Relaxed structures from a DFT study of a single Cu adatom on Cu(100) with Mo in a quarter of its top layer

They can include metastable forms and reference structures, such as a clean host or a free molecule. Learned potentials proposed many of the starting structures, and made any amorphous part.

A clean slab (Cu76Mo4), relaxed in r2SCAN+rVV10 with the first 32 atoms held:
80
Lattice="10.0709 0 0 0 10.0709 0 0 0 22.6" pbc="T T F"
Cu 0 0 2
Cu 2.517 0 2
Cu 5.035 0 2
Cu 7.553 0 2
Cu 0 2.518 2
Cu 2.517 2.518 2
Cu 5.035 2.518 2
Cu 7.553 2.518 2
Cu 0 5.035 2
Cu 2.517 5.035 2
Cu 5.035 5.035 2
Cu 7.553 5.035 2
Cu 0 7.553 2
Cu 2.517 7.553 2
Cu 5.035 7.553 2
Cu 7.553 7.553 2
Cu 1.258 1.259 3.78
Cu 3.776 1.259 3.78
Cu 6.294 1.259 3.78
Cu 8.812 1.259 3.78
Cu 1.258 3.777 3.78
Cu 3.776 3.777 3.78
Cu 6.294 3.777 3.78
Cu 8.812 3.777 3.78
Cu 1.258 6.294 3.78
Cu 3.776 6.294 3.78
Cu 6.294 6.294 3.78
Cu 8.812 6.294 3.78
Cu 1.258 8.812 3.78
Cu 3.776 8.812 3.78
Cu 6.294 8.812 3.78
Cu 8.812 8.812 3.78
Cu 0 0 5.564
Cu 2.517 0 5.568
Cu 5.035 0 5.564
Cu 7.553 0 5.568
Cu 0 2.518 5.568
Cu 2.517 2.518 5.564
Cu 5.035 2.518 5.568
Cu 7.553 2.518 5.564
Cu 0 5.035 5.564
Cu 2.517 5.035 5.568
Cu 5.035 5.035 5.564
Cu 7.553 5.035 5.568
Cu 0 7.553 5.568
Cu 2.517 7.553 5.564
Cu 5.035 7.553 5.568
Cu 7.553 7.553 5.564
Cu 1.255 1.256 7.356
Cu 3.78 1.256 7.356
Cu 6.29 1.256 7.356
Cu 8.815 1.256 7.356
Cu 1.255 3.78 7.356
Cu 3.78 3.78 7.356
Cu 6.29 3.78 7.356
Cu 8.815 3.78 7.356
Cu 1.255 6.291 7.356
Cu 3.78 6.291 7.356
Cu 6.29 6.291 7.356
Cu 8.815 6.291 7.356
Cu 1.255 8.816 7.356
Cu 3.78 8.816 7.356
Cu 6.29 8.816 7.356
Cu 8.815 8.816 7.356
Cu 2.517 0 9.071
Cu 7.553 0 9.071
Cu 0 2.518 9.071
Cu 2.517 2.518 9.14
Cu 5.035 2.518 9.071
Cu 7.553 2.518 9.14
Cu 2.517 5.035 9.071
Cu 7.553 5.035 9.071
Cu 0 7.553 9.071
Cu 2.517 7.553 9.14
Cu 5.035 7.553 9.071
Cu 7.553 7.553 9.14
Mo 0 0 9.41
Mo 5.035 0 9.41
Mo 0 5.035 9.41
Mo 5.035 5.035 9.41

A clean slab (Cu76Mo4), relaxed in PBEsol with the first 32 atoms held:
80
Lattice="10.08 0 0 0 10.08 0 0 0 22.6203" pbc="T T F"
Cu 0 0 2.002
Cu 2.52 0 2.002
Cu 5.04 0 2.002
Cu 7.56 0 2.002
Cu 0 2.52 2.002
Cu 2.52 2.52 2.002
Cu 5.04 2.52 2.002
Cu 7.56 2.52 2.002
Cu 0 5.04 2.002
Cu 2.52 5.04 2.002
Cu 5.04 5.04 2.002
Cu 7.56 5.04 2.002
Cu 0 7.56 2.002
Cu 2.52 7.56 2.002
Cu 5.04 7.56 2.002
Cu 7.56 7.56 2.002
Cu 1.26 1.26 3.784
Cu 3.78 1.26 3.784
Cu 6.3 1.26 3.784
Cu 8.82 1.26 3.784
Cu 1.26 3.78 3.784
Cu 3.78 3.78 3.784
Cu 6.3 3.78 3.784
Cu 8.82 3.78 3.784
Cu 1.26 6.3 3.784
Cu 3.78 6.3 3.784
Cu 6.3 6.3 3.784
Cu 8.82 6.3 3.784
Cu 1.26 8.82 3.784
Cu 3.78 8.82 3.784
Cu 6.3 8.82 3.784
Cu 8.82 8.82 3.784
Cu 0 0 5.566
Cu 2.52 0 5.569
Cu 5.04 0 5.566
Cu 7.56 0 5.569
Cu 0 2.52 5.569
Cu 2.52 2.52 5.565
Cu 5.04 2.52 5.569
Cu 7.56 2.52 5.565
Cu 0 5.04 5.566
Cu 2.52 5.04 5.569
Cu 5.04 5.04 5.566
Cu 7.56 5.04 5.569
Cu 0 7.56 5.569
Cu 2.52 7.56 5.565
Cu 5.04 7.56 5.569
Cu 7.56 7.56 5.565
Cu 1.256 1.257 7.36
Cu 3.783 1.257 7.359
Cu 6.296 1.257 7.359
Cu 8.823 1.257 7.36
Cu 1.256 3.783 7.359
Cu 3.783 3.783 7.36
Cu 6.296 3.783 7.36
Cu 8.823 3.783 7.359
Cu 1.256 6.297 7.359
Cu 3.783 6.297 7.36
Cu 6.296 6.297 7.36
Cu 8.823 6.297 7.359
Cu 1.256 8.823 7.36
Cu 3.783 8.823 7.359
Cu 6.296 8.823 7.359
Cu 8.823 8.823 7.36
Cu 2.52 0 9.076
Cu 7.56 0 9.076
Cu 0 2.52 9.076
Cu 5.04 2.52 9.076
Cu 2.52 5.04 9.076
Cu 7.56 5.04 9.076
Cu 0 7.56 9.076
Cu 5.04 7.56 9.076
Cu 2.52 2.52 9.151
Cu 7.56 2.52 9.151
Cu 2.52 7.56 9.151
Cu 7.56 7.56 9.151
Mo 0 0 9.321
Mo 5.04 0 9.321
Mo 0 5.04 9.321
Mo 5.04 5.04 9.321

A clean slab (Cu76Mo4), relaxed in RPBE with the first 32 atoms held:
80
Lattice="10.3891 0 0 0 10.3891 0 0 0 23.3142" pbc="T T F"
Cu 0 0 2.063
Cu 2.597 0 2.063
Cu 5.194 0 2.063
Cu 7.792 0 2.063
Cu 0 2.597 2.063
Cu 2.597 2.597 2.063
Cu 5.194 2.597 2.063
Cu 7.792 2.597 2.063
Cu 0 5.195 2.063
Cu 2.597 5.195 2.063
Cu 5.194 5.195 2.063
Cu 7.792 5.195 2.063
Cu 0 7.792 2.063
Cu 2.597 7.792 2.063
Cu 5.194 7.792 2.063
Cu 7.792 7.792 2.063
Cu 1.298 1.299 3.9
Cu 3.896 1.299 3.9
Cu 6.493 1.299 3.9
Cu 9.09 1.299 3.9
Cu 1.298 3.896 3.9
Cu 3.896 3.896 3.9
Cu 6.493 3.896 3.9
Cu 9.09 3.896 3.9
Cu 1.298 6.493 3.9
Cu 3.896 6.493 3.9
Cu 6.493 6.493 3.9
Cu 9.09 6.493 3.9
Cu 1.298 9.091 3.9
Cu 3.896 9.091 3.9
Cu 6.493 9.091 3.9
Cu 9.09 9.091 3.9
Cu 0 0 5.737
Cu 2.597 0 5.739
Cu 5.194 0 5.737
Cu 7.792 0 5.739
Cu 0 2.597 5.739
Cu 2.597 2.597 5.737
Cu 5.194 2.597 5.739
Cu 7.792 2.597 5.737
Cu 0 5.195 5.737
Cu 2.597 5.195 5.739
Cu 5.194 5.195 5.737
Cu 7.791 5.195 5.739
Cu 0 7.792 5.739
Cu 2.597 7.792 5.737
Cu 5.194 7.792 5.739
Cu 7.792 7.792 5.737
Cu 1.294 1.294 7.584
Cu 3.9 1.294 7.584
Cu 6.488 1.294 7.584
Cu 9.095 1.294 7.584
Cu 1.294 3.901 7.584
Cu 3.9 3.901 7.584
Cu 6.488 3.901 7.584
Cu 9.095 3.901 7.584
Cu 1.294 6.489 7.584
Cu 3.9 6.489 7.584
Cu 6.488 6.489 7.584
Cu 9.095 6.489 7.584
Cu 1.294 9.095 7.584
Cu 3.9 9.095 7.584
Cu 6.488 9.095 7.584
Cu 9.095 9.095 7.584
Cu 2.597 0 9.348
Cu 7.792 0 9.348
Cu 0 2.597 9.348
Cu 5.194 2.597 9.348
Cu 2.597 5.195 9.348
Cu 7.792 5.195 9.348
Cu 0 7.792 9.348
Cu 5.194 7.792 9.348
Cu 2.597 2.597 9.415
Cu 7.792 2.597 9.415
Cu 2.597 7.792 9.415
Cu 7.792 7.792 9.415
Mo 0 0 9.611
Mo 5.194 0 9.61
Mo 0 5.195 9.61
Mo 5.194 5.195 9.611
